Relaxed structures from a DFT study of these cases:
- B in place of one Zr atom 1.1 Å below the Si-terminated ZrSi2(021) surface; axes c < a < b
- B in place of one Zr atom 4.3 Å below the Si-terminated ZrSi2(021) surface; axes c < a < b
- B in place of one Zr atom 4.6 Å below the Si-terminated ZrSi2(021) surface; axes c < a < b

They can include metastable forms, forms that only their symmetry keeps from distorting, and reference structures, such as a clean host or a free molecule. Many lattices were held, and may come from another functional. Learned potentials proposed many of the starting structures, and made any amorphous part.

A slab (1 B, 32 Si and 15 Zr atoms), relaxed in rev-vdW-DF2 with the first 16 atoms held:
48
Lattice="8.4584 0 0 -1.6152 7.2137 0 0 0 25.7" pbc="T T F"
Si 7.926 1.775 5.5
Si 7.119 5.381 5.5
Si 4.59 1.028 5.852
Si 3.782 4.634 5.852
Zr 1.922 0.43 6.544
Zr 1.115 4.037 6.544
Zr 6.049 3.248 6.8
Zr 5.241 6.855 6.8
Si 3.381 2.651 7.493
Si 2.574 6.258 7.493
Si 0.045 1.904 7.844
Si -0.763 5.511 7.844
Si 6.331 1.417 8.789
Si 5.524 5.024 8.789
Si 2.995 0.67 9.141
Si 2.187 4.277 9.141
Zr 0.327 0.069 9.834
Zr -0.49 3.682 9.835
Zr 4.46 2.891 10.14
Zr 3.646 6.5 10.141
Si 1.79 2.298 10.789
Si 0.985 5.904 10.807
Si 6.905 1.548 11.139
Si 6.093 5.153 11.142
Si 4.753 1.054 12.124
Si 3.945 4.687 12.136
Si 1.403 0.306 12.436
Si 0.589 3.928 12.44
Zr 6.374 3.313 13.146
Zr 5.581 6.943 13.116
Zr 2.873 2.54 13.38
Zr 2.052 6.146 13.464
Si 0.232 1.952 14.115
Si -0.608 5.551 14.076
Si 5.269 1.153 14.47
Si 4.48 4.828 14.466
Si 2.971 0.857 15.476
Si 2.277 4.13 15.476
Si 7.519 3.558 15.811
Si 6.671 7.175 15.76
Zr 4.808 2.981 16.366
Zr 3.988 6.578 16.463
Zr 0.511 5.804 16.633
Si 7.16 1.581 17.161
Si 6.38 5.234 17.25
Si 3.54 0.762 17.816
B 2.908 2.55 17.847
Si 2.711 4.437 17.817

A slab (1 B, 32 Si and 15 Zr atoms), relaxed in rev-vdW-DF2 with the first 16 atoms held:
48
Lattice="8.4584 0 0 -1.6152 7.2137 0 0 0 25.7" pbc="T T F"
Si 7.926 1.775 5.5
Si 7.119 5.381 5.5
Si 4.59 1.028 5.852
Si 3.782 4.634 5.852
Zr 1.922 0.43 6.544
Zr 1.115 4.037 6.544
Zr 6.049 3.248 6.8
Zr 5.241 6.855 6.8
Si 3.381 2.651 7.493
Si 2.574 6.258 7.493
Si 0.045 1.904 7.844
Si -0.763 5.511 7.844
Si 6.331 1.417 8.789
Si 5.524 5.024 8.789
Si 2.995 0.67 9.141
Si 2.187 4.277 9.141
Zr 0.328 0.07 9.841
Zr -0.477 3.678 9.856
Zr 4.463 2.897 10.15
Zr 3.651 6.501 10.153
Si 1.804 2.3 10.791
Si 0.999 5.901 10.792
Si 6.881 1.546 11.125
Si 6.075 5.147 11.135
Si 4.73 1.069 12.115
Si 3.912 4.67 12.141
Si 1.404 0.313 12.42
Si 0.618 3.938 12.46
Zr 6.398 3.326 13.14
Zr 5.561 6.94 13.092
Zr 2.874 2.496 13.463
Zr 2.066 6.18 13.458
Si 0.216 1.883 14.009
Si -0.606 5.572 14.031
Si 5.297 1.23 14.472
Si 4.58 4.872 14.472
Si 2.454 4.322 15.422
Si 3.297 0.838 15.736
B 1.324 1.376 15.728
Si 7.328 3.695 15.74
Si 6.587 7.19 15.74
Zr 4.783 3.087 16.437
Zr 3.958 6.63 16.427
Zr 0.456 5.799 16.554
Si 0.726 2.797 17.051
Si 7.021 1.724 17.345
Si 6.347 5.287 17.35
Si 2.58 4.336 17.772

A slab (1 B, 32 Si and 15 Zr atoms), relaxed in rev-vdW-DF2 with the first 16 atoms held:
48
Lattice="8.4584 0 0 -1.6152 7.2137 0 0 0 25.7" pbc="T T F"
Si 7.926 1.775 5.5
Si 7.119 5.381 5.5
Si 4.59 1.028 5.852
Si 3.782 4.634 5.852
Zr 1.922 0.43 6.544
Zr 1.115 4.037 6.544
Zr 6.049 3.248 6.8
Zr 5.241 6.855 6.8
Si 3.381 2.651 7.493
Si 2.574 6.258 7.493
Si 0.045 1.904 7.844
Si -0.763 5.511 7.844
Si 6.331 1.417 8.789
Si 5.524 5.024 8.789
Si 2.995 0.67 9.141
Si 2.187 4.277 9.141
Zr 0.324 0.09 9.837
Zr -0.461 3.66 9.879
Zr 4.469 2.906 10.102
Zr 3.652 6.506 10.157
Si 1.851 2.295 10.835
Si 0.99 5.92 10.78
Si 6.824 1.524 11.129
Si 6.044 5.168 11.131
Si 4.595 1.182 12.134
Si 3.854 4.544 12.154
Si 1.395 0.286 12.434
Si 0.739 3.764 12.619
Zr 6.343 3.35 13.07
Zr 5.533 6.944 13.123
Zr 2.048 6.188 13.363
Si -0.625 5.531 14.015
Si -0.115 1.917 14.193
B 1.737 2.6 14.346
Si 5.24 1.285 14.449
Si 4.527 4.806 14.452
Si 2.941 1.018 14.992
Si 2.345 4.312 15.292
Si 7.317 3.67 15.81
Si 6.521 7.187 15.839
Zr 3.849 6.615 16.385
Zr 4.668 3.038 16.502
Zr 0.43 5.904 16.554
Zr 1.151 2.276 16.674
Si 7.01 1.659 17.262
Si 6.248 5.275 17.312
Si 3.318 0.857 17.431
Si 2.517 4.458 17.645

A slab (1 B, 32 Si and 15 Zr atoms), relaxed in rev-vdW-DF2 with the first 16 atoms held:
48
Lattice="8.4584 0 0 -1.6152 7.2137 0 0 0 25.7" pbc="T T F"
Si 7.926 1.775 5.5
Si 7.119 5.381 5.5
Si 4.59 1.028 5.852
Si 3.782 4.634 5.852
Zr 1.922 0.43 6.544
Zr 1.115 4.037 6.544
Zr 6.049 3.248 6.8
Zr 5.241 6.855 6.8
Si 3.381 2.651 7.493
Si 2.574 6.258 7.493
Si 0.045 1.904 7.844
Si -0.763 5.511 7.844
Si 6.331 1.417 8.789
Si 5.524 5.024 8.789
Si 2.995 0.67 9.141
Si 2.187 4.277 9.141
Zr 0.326 0.076 9.837
Zr -0.49 3.664 9.847
Zr 4.474 2.89 10.109
Zr 3.629 6.517 10.208
Si 1.834 2.315 10.794
Si 0.998 5.876 10.76
Si 6.836 1.521 11.141
Si 6.009 5.134 11.133
Si 3.868 4.495 12.155
Si 4.555 1.257 12.296
Si 1.323 0.082 12.391
Si 0.625 3.898 12.429
Zr 6.435 3.316 13.087
Zr 5.539 6.901 13.13
B 2.705 1.181 13.346
Zr 2.047 6.098 13.401
Si 0.887 2.051 14.031
Si -0.635 5.469 14.083
Si 4.517 4.711 14.451
Si 5.634 1.316 14.62
Si 3.298 0.846 15.299
Si 2.36 4.112 15.263
Si 6.674 7.173 15.767
Si 7.432 3.553 15.857
Zr 3.929 6.528 16.389
Zr 4.716 2.974 16.526
Zr 0.538 5.786 16.607
Zr 1.27 2.158 16.783
Si 7.126 1.537 17.268
Si 6.357 5.234 17.257
Si 2.613 4.402 17.643
Si 3.434 0.727 17.665

A slab (1 B, 32 Si and 15 Zr atoms), relaxed in rev-vdW-DF2 with the first 16 atoms held:
48
Lattice="8.4584 0 0 -1.6152 7.2137 0 0 0 25.7" pbc="T T F"
Si 7.926 1.775 5.5
Si 7.119 5.381 5.5
Si 4.59 1.028 5.852
Si 3.782 4.634 5.852
Zr 1.922 0.43 6.544
Zr 1.115 4.037 6.544
Zr 6.049 3.248 6.8
Zr 5.241 6.855 6.8
Si 3.381 2.651 7.493
Si 2.574 6.258 7.493
Si 0.045 1.904 7.844
Si -0.763 5.511 7.844
Si 6.331 1.417 8.789
Si 5.524 5.024 8.789
Si 2.995 0.67 9.141
Si 2.187 4.277 9.141
Zr 0.304 0.091 9.827
Zr -0.513 3.658 9.839
Zr 3.656 6.486 10.136
Zr 4.447 2.893 10.162
Si 1.769 2.296 10.774
Si 1 5.908 10.757
Si 6.65 1.48 11.142
Si 6.067 5.164 11.119
Si 3.949 4.636 12.195
Si 1.418 0.254 12.361
Si 0.635 3.956 12.404
Si 3.393 1.853 12.767
Zr 6.449 3.359 13.081
Zr 5.644 6.944 13.113
Zr 2.11 6.2 13.346
Si 0.223 1.957 14.016
Si -0.548 5.552 14.027
Si 5.335 1.201 14.286
B 2.232 2.377 14.383
Si 4.703 4.823 14.496
Si 2.481 4.266 15.208
Si 3.252 0.785 15.344
Si 7.489 3.575 15.757
Si 6.681 7.171 15.778
Zr 3.981 6.594 16.386
Zr 4.824 2.95 16.458
Zr 1.349 2.2 16.629
Zr 0.569 5.787 16.571
Si 7.167 1.606 17.223
Si 6.397 5.213 17.259
Si 2.688 4.389 17.599
Si 3.472 0.77 17.693

A slab (1 B, 32 Si and 15 Zr atoms), relaxed in rev-vdW-DF2 with the first 16 atoms held:
48
Lattice="8.4584 0 0 -1.6152 7.2137 0 0 0 25.7" pbc="T T F"
Si 7.926 1.775 5.5
Si 7.119 5.381 5.5
Si 4.59 1.028 5.852
Si 3.782 4.634 5.852
Zr 1.922 0.43 6.544
Zr 1.115 4.037 6.544
Zr 6.049 3.248 6.8
Zr 5.241 6.855 6.8
Si 3.381 2.651 7.493
Si 2.574 6.258 7.493
Si 0.045 1.904 7.844
Si -0.763 5.511 7.844
Si 6.331 1.417 8.789
Si 5.524 5.024 8.789
Si 2.995 0.67 9.141
Si 2.187 4.277 9.141
Zr 0.287 0.064 9.837
Zr -0.482 3.677 9.807
Zr 4.465 2.886 10.131
Zr 3.647 6.509 10.151
Si 1.789 2.278 10.775
Si 0.971 5.914 10.762
Si 6.856 1.626 11.152
Si 6.122 5.061 11.196
Si 4.004 4.672 12.137
Si 4.818 1.085 12.236
Si 1.382 0.312 12.413
Si 0.58 3.907 12.431
Zr 5.557 6.949 13.11
Zr 2.882 2.563 13.396
Zr 2.045 6.125 13.385
B 7.382 3.522 13.671
Si 5.86 2.311 14.029
Si 0.285 1.885 14.099
Si -0.612 5.564 14.089
Si 4.625 4.802 14.456
Si 3.508 0.777 15.335
Si 2.454 4.344 15.401
Si 6.653 7.188 15.79
Si 7.545 3.591 15.875
Zr 4.775 2.979 16.484
Zr 3.969 6.564 16.466
Zr 1.383 2.161 16.652
Zr 0.537 5.852 16.654
Si 7.197 1.614 17.266
Si 6.379 5.216 17.256
Si 3.499 0.773 17.691
Si 2.668 4.402 17.732

A slab (1 B, 32 Si and 15 Zr atoms), relaxed in rev-vdW-DF2 with the first 16 atoms held:
48
Lattice="8.4584 0 0 -1.6152 7.2137 0 0 0 25.7" pbc="T T F"
Si 7.926 1.775 5.5
Si 7.119 5.381 5.5
Si 4.59 1.028 5.852
Si 3.782 4.634 5.852
Zr 1.922 0.43 6.544
Zr 1.115 4.037 6.544
Zr 6.049 3.248 6.8
Zr 5.241 6.855 6.8
Si 3.381 2.651 7.493
Si 2.574 6.258 7.493
Si 0.045 1.904 7.844
Si -0.763 5.511 7.844
Si 6.331 1.417 8.789
Si 5.524 5.024 8.789
Si 2.995 0.67 9.141
Si 2.187 4.277 9.141
Zr 0.273 0.063 9.837
Zr -0.486 3.677 9.793
Zr 4.467 2.892 10.117
Zr 3.644 6.502 10.146
Si 1.783 2.277 10.772
Si 0.961 5.916 10.764
Si 6.891 1.67 11.216
Si 6.138 5.037 11.206
Si 4.768 1.11 12.132
Si 3.994 4.638 12.146
Si 1.369 0.295 12.401
Si 0.536 3.915 12.352
Zr 5.533 6.918 13.08
Zr 2.029 6.129 13.349
Zr 2.8 2.529 13.373
Si 0 2.07 14.042
Si -0.721 5.351 14.053
Si 5.358 1.317 14.432
Si 4.693 4.682 14.441
Si 3.134 0.7 15.339
B -0.789 3.612 15.271
Si 2.408 4.321 15.343
Si 6.657 7.172 15.6
Zr 3.809 6.548 16.38
Zr 4.661 2.919 16.478
Zr 1.195 2.226 16.577
Zr 0.403 5.698 16.577
Si 7.254 3.531 17.254
Si 7.095 1.179 17.423
Si 6.119 5.608 17.461
Si 3.314 0.735 17.674
Si 2.613 4.367 17.693

A slab (1 B, 32 Si and 15 Zr atoms), relaxed in rev-vdW-DF2 with the first 16 atoms held:
48
Lattice="8.4584 0 0 -1.6152 7.2137 0 0 0 25.7" pbc="T T F"
Si 7.926 1.775 5.5
Si 7.119 5.381 5.5
Si 4.59 1.028 5.852
Si 3.782 4.634 5.852
Zr 1.922 0.43 6.544
Zr 1.115 4.037 6.544
Zr 6.049 3.248 6.8
Zr 5.241 6.855 6.8
Si 3.381 2.651 7.493
Si 2.574 6.258 7.493
Si 0.045 1.904 7.844
Si -0.763 5.511 7.844
Si 6.331 1.417 8.789
Si 5.524 5.024 8.789
Si 2.995 0.67 9.141
Si 2.187 4.277 9.141
Zr 0.286 0.065 9.848
Zr -0.491 3.677 9.805
Zr 4.465 2.892 10.121
Zr 3.644 6.501 10.153
Si 0.985 5.914 10.749
Si 1.802 2.285 10.755
Si 6.878 1.654 11.192
Si 6.124 5.053 11.186
Si 4.78 1.118 12.151
Si 4.013 4.639 12.154
Si 1.408 0.311 12.399
Si 0.465 3.899 12.364
Zr 5.516 6.923 13.079
Zr 2.812 2.55 13.383
Zr 2.035 6.105 13.352
Si 0.123 1.857 13.984
Si -0.724 5.588 13.997
Si 5.443 1.367 14.433
Si 4.8 4.675 14.441
B 0.596 3.924 14.52
Si 3.234 0.715 15.318
Si 2.541 4.367 15.391
Si 6.562 7.163 15.812
Si 7.291 3.53 16.008
Zr 3.884 6.572 16.371
Zr 1.248 2.213 16.499
Zr 4.655 2.921 16.485
Zr 0.441 5.731 16.493
Si 7.121 1.534 17.367
Si 6.271 5.26 17.354
Si 3.35 0.719 17.657
Si 2.554 4.385 17.718
